Relaxed surfaces of BaCu2Te2 (Pnma)

Miller indices refer to the conventional cell with roughly a = 10.1 Å, b = 4.5 Å, c = 11.6 Å. A slab's termination, or an adsorbate's site, needn't be the most stable one. Unless it was free, the lattice is the bulk crystal's, which may come from another functional.

A (201) slab (24 Ba, 48 Cu and 48 Te atoms), relaxed in r2SCAN+rVV10 with the first 50 atoms held:
120
Lattice="8.8404 0 0 0 24.9685 0 0 0 29.5717" pbc="T T F"
Cu 1.105 16.472 12.235
Cu 5.525 16.472 12.235
Te 1.105 13.84 12.312
Te 5.525 13.84 12.312
Ba 1.105 20.062 12.491
Ba 5.525 20.062 12.491
Cu 1.105 2.259 12.767
Cu 5.525 2.259 12.767
Te 1.105 9.423 12.755
Te 5.525 9.423 12.755
Te 1.105 24.634 13.053
Te 5.525 24.634 13.053
Ba 1.105 6.053 13.159
Ba 5.525 6.053 13.159
Cu 3.315 23.117 13.155
Cu 7.735 23.117 13.155
Te 3.315 3.462 13.396
Te 7.735 3.462 13.396
Cu 1.105 11.873 14.025
Cu 5.525 11.873 14.025
Cu 3.315 9.071 14.066
Cu 7.735 9.071 14.066
Te 1.105 17.482 14.695
Te 5.525 17.482 14.695
Ba 3.315 14.89 14.933
Ba 7.735 14.89 14.933
Cu 1.105 22.795 14.936
Cu 5.525 22.795 14.936
Te 3.315 21.278 15.039
Te 7.735 21.278 15.039
Te 3.315 11.521 15.336
Te 7.735 11.521 15.336
Cu 3.315 18.685 15.324
Cu 7.735 18.685 15.324
Ba 3.315 0.882 15.601
Ba 7.735 0.882 15.601
Te 3.315 7.103 15.779
Te 7.735 7.103 15.779
Cu 3.315 4.472 15.856
Cu 7.735 4.472 15.856
Cu 1.105 6 16.826
Cu 5.525 6 16.826
Te 1.105 3.368 16.902
Te 5.525 3.368 16.902
Ba 1.105 9.59 17.081
Ba 5.525 9.59 17.081
Te 1.105 23.919 17.346
Te 5.525 23.919 17.346
Cu 1.105 16.755 17.358
Cu 5.525 16.755 17.358
Te 1.105 19.613 7.566
Te 5.525 19.643 7.555
Ba 5.525 5.941 8.219
Te 5.525 9.977 8.303
Te 1.105 10.102 8.384
Cu 5.525 12.57 8.564
Cu 1.105 12.653 8.633
Te 3.335 13.895 8.669
Te 7.716 13.895 8.669
Ba 1.105 16.509 8.769
Ba 5.525 16.546 8.76
Cu 3.317 19.843 8.911
Cu 7.734 19.843 8.911
Cu 3.302 8.898 9.053
Cu 7.748 8.898 9.053
Cu 1.105 21.172 9.511
Cu 5.525 21.183 9.514
Te 5.525 2.983 9.822
Te 1.105 2.971 10.003
Cu 1.105 8.392 10.351
Cu 5.525 8.365 10.409
Te 3.271 6.73 10.463
Te 7.78 6.73 10.463
Ba 3.3 0.518 10.565
Ba 7.75 0.518 10.565
Te 3.313 22.064 10.618
Te 7.737 22.064 10.618
Cu 3.336 4.119 10.686
Cu 7.714 4.119 10.686
Ba 3.313 11.414 11.069
Ba 7.738 11.414 11.069
Cu 3.323 14.943 11.197
Cu 7.727 14.943 11.197
Te 3.315 17.582 11.162
Te 7.736 17.582 11.162
Ba 1.105 20.552 17.721
Ba 5.525 20.559 17.736
Cu 3.316 12.553 17.762
Cu 7.734 12.553 17.762
Te 1.105 14.189 17.765
Te 5.525 14.19 17.771
Te 3.316 17.967 17.942
Te 7.734 17.967 17.942
Cu 5.525 1.345 18.643
Cu 3.342 23.672 18.735
Cu 7.709 23.672 18.735
Cu 1.105 1.556 18.832
Cu 1.105 12.021 19.146
Cu 5.525 12.019 19.147
Ba 3.321 4.432 19.304
Ba 7.729 4.432 19.304
Te 1.105 7.018 19.424
Te 5.525 7.024 19.428
Cu 3.314 8.302 19.527
Cu 7.737 8.302 19.527
Te 3.314 10.863 19.803
Te 7.736 10.863 19.803
Te 3.355 1.153 20.059
Te 7.696 1.153 20.059
Ba 3.31 15.561 20.183
Ba 7.741 15.561 20.183
Cu 3.304 18.907 20.463
Cu 7.747 18.907 20.463
Te 3.36 21.595 20.45
Te 7.691 21.595 20.45
Cu 5.525 20.206 20.915
Cu 1.105 20.275 20.855
Ba 1.105 23.965 21.262
Te 1.105 17.823 21.582
Te 5.525 17.782 21.591
